Relaxed surfaces of AsAgLi2Te2Ba2 (P3m1)

Miller indices refer to the conventional cell with roughly a = 4.7 Å, c = 12.5 Å. A slab's termination, or an adsorbate's site, needn't be the most stable one. Unless it was free, the lattice is the bulk crystal's, which may come from another functional.

A (0001) slab (1 Ag, 1 As, 2 Ba, 2 Li and 2 Te atoms), relaxed in r2SCAN+rVV10 with the first atom held:
8
Lattice="4.6386 0 0 -2.3193 4.0172 0 0 0 26.9356" pbc="T T F"
Te 0 2.678 13.498
Li 0 0 8.07
Te 2.319 1.339 9.027
Ba 0 0 11.34
Ba 2.319 1.339 15.652
As 0 0 17.879
Ag 0 2.678 18.093
Li 2.319 1.339 18.992

A (11-20) slab (5 Ag, 5 As, 10 Ba, 10 Li and 10 Te atoms), relaxed in r2SCAN+rVV10:
40
Lattice="8.0343 0 0 0 12.6153 0 0 0 25.0772" pbc="T T F"
Te 6.744 8.248 7.636
Ba 4.159 6.036 7.803
Te 1.518 3.89 7.911
Ba 1.323 10.433 7.895
As 3.833 12.556 7.981
Li 1.509 1.269 8.08
Ag 6.3 0.384 8.399
Li 3.819 2.479 8.459
Ba 0.017 6.142 10.024
Te 2.73 8.195 10.051
Ba 5.414 10.284 10.058
Li 0.099 2.691 10.194
Te 5.419 3.881 10.213
As 0.062 12.55 10.22
Ag 2.721 0.136 10.308
Li 5.258 1.19 10.591
Ag 6.74 0.013 12.539
Li 1.294 1.175 12.539
Li 3.836 2.686 12.539
Te 1.308 3.898 12.539
Ba 4.018 6.12 12.539
Te 6.746 8.216 12.539
Ba 1.422 10.319 12.539
As 4.049 12.546 12.539
Li 5.258 1.19 14.486
Ag 2.721 0.136 14.769
Li 0.099 2.691 14.883
Te 5.419 3.881 14.865
As 0.062 12.55 14.858
Te 2.73 8.195 15.026
Ba 5.414 10.284 15.02
Ba 0.017 6.142 15.053
Li 3.819 2.479 16.619
Ag 6.3 0.384 16.678
Li 1.509 1.269 16.998
As 3.833 12.556 17.097
Te 1.518 3.89 17.166
Ba 1.323 10.433 17.183
Ba 4.159 6.036 17.274
Te 6.744 8.248 17.441

A (01-11) slab (3 Ag, 3 As, 6 Ba, 6 Li and 6 Te atoms), relaxed in r2SCAN+rVV10 with the first 10 atoms held:
24
Lattice="4.6386 0 0 -2.3193 13.2395 0 0 0 27.1048" pbc="T T F"
Ag 0 1.836 11.549
Te 2.319 5.688 11.728
Ba 0 8.235 12.322
Li 2.319 3.134 12.541
Te 2.319 10.691 12.945
Li 0 4.95 13.368
Ba 0 13.154 13.566
As 0 2.397 14.181
Ag 2.319 3.055 15.377
Te 0 6.907 15.556
Te 0 4.525 8.054
Ba 2.319 6.943 8.378
Li 0 2.103 8.935
Te 0 9.449 9.054
Li 2.319 3.743 9.54
Ba 2.319 11.865 9.735
As 2.319 1.124 10.387
Li 0 4.251 16.039
Ba 2.319 9.603 16.152
Li 2.319 5.838 16.686
Te 0 11.934 16.951
Ba 0 1.171 17.446
As 2.319 3.586 17.958
Ag 0 4.37 18.577

A (01-12) slab (4 Ag, 4 As, 8 Ba, 8 Li and 8 Te atoms), relaxed in r2SCAN+rVV10 with the first 13 atoms held:
32
Lattice="4.6386 0 0 0 14.9565 0 0 0 29.0188" pbc="T T F"
As 2.319 2.122 12.728
Ba 0 9.448 12.825
Te 2.319 11.981 12.799
Ba 0 14.521 12.769
Te 2.319 6.833 12.902
Ag 0 3.064 13.715
Li 2.319 4.572 14.342
Li 0 6.54 14.677
As 0 4.28 16.116
Ba 2.319 1.722 16.157
Ba 2.319 11.606 16.213
Te 0 14.139 16.187
Te 0 8.991 16.29
Li 0 2.115 8.355
Te 0 9.743 9.314
Ba 2.319 12.415 9.35
Ba 2.319 7.218 9.388
Te 0 4.592 9.477
As 0 14.845 9.506
Ag 2.319 0.816 10.331
Li 0 2.362 11.044
Li 2.319 4.314 11.248
Ag 2.319 5.171 17.097
Li 0 6.596 17.355
Li 2.319 8.668 17.912
As 2.319 6.475 19.506
Ba 0 3.915 19.592
Ba 0 13.79 19.624
Te 2.319 1.447 19.724
Te 2.319 11.229 19.653
Ag 0 7.444 19.759
Li 2.319 8.86 20.727
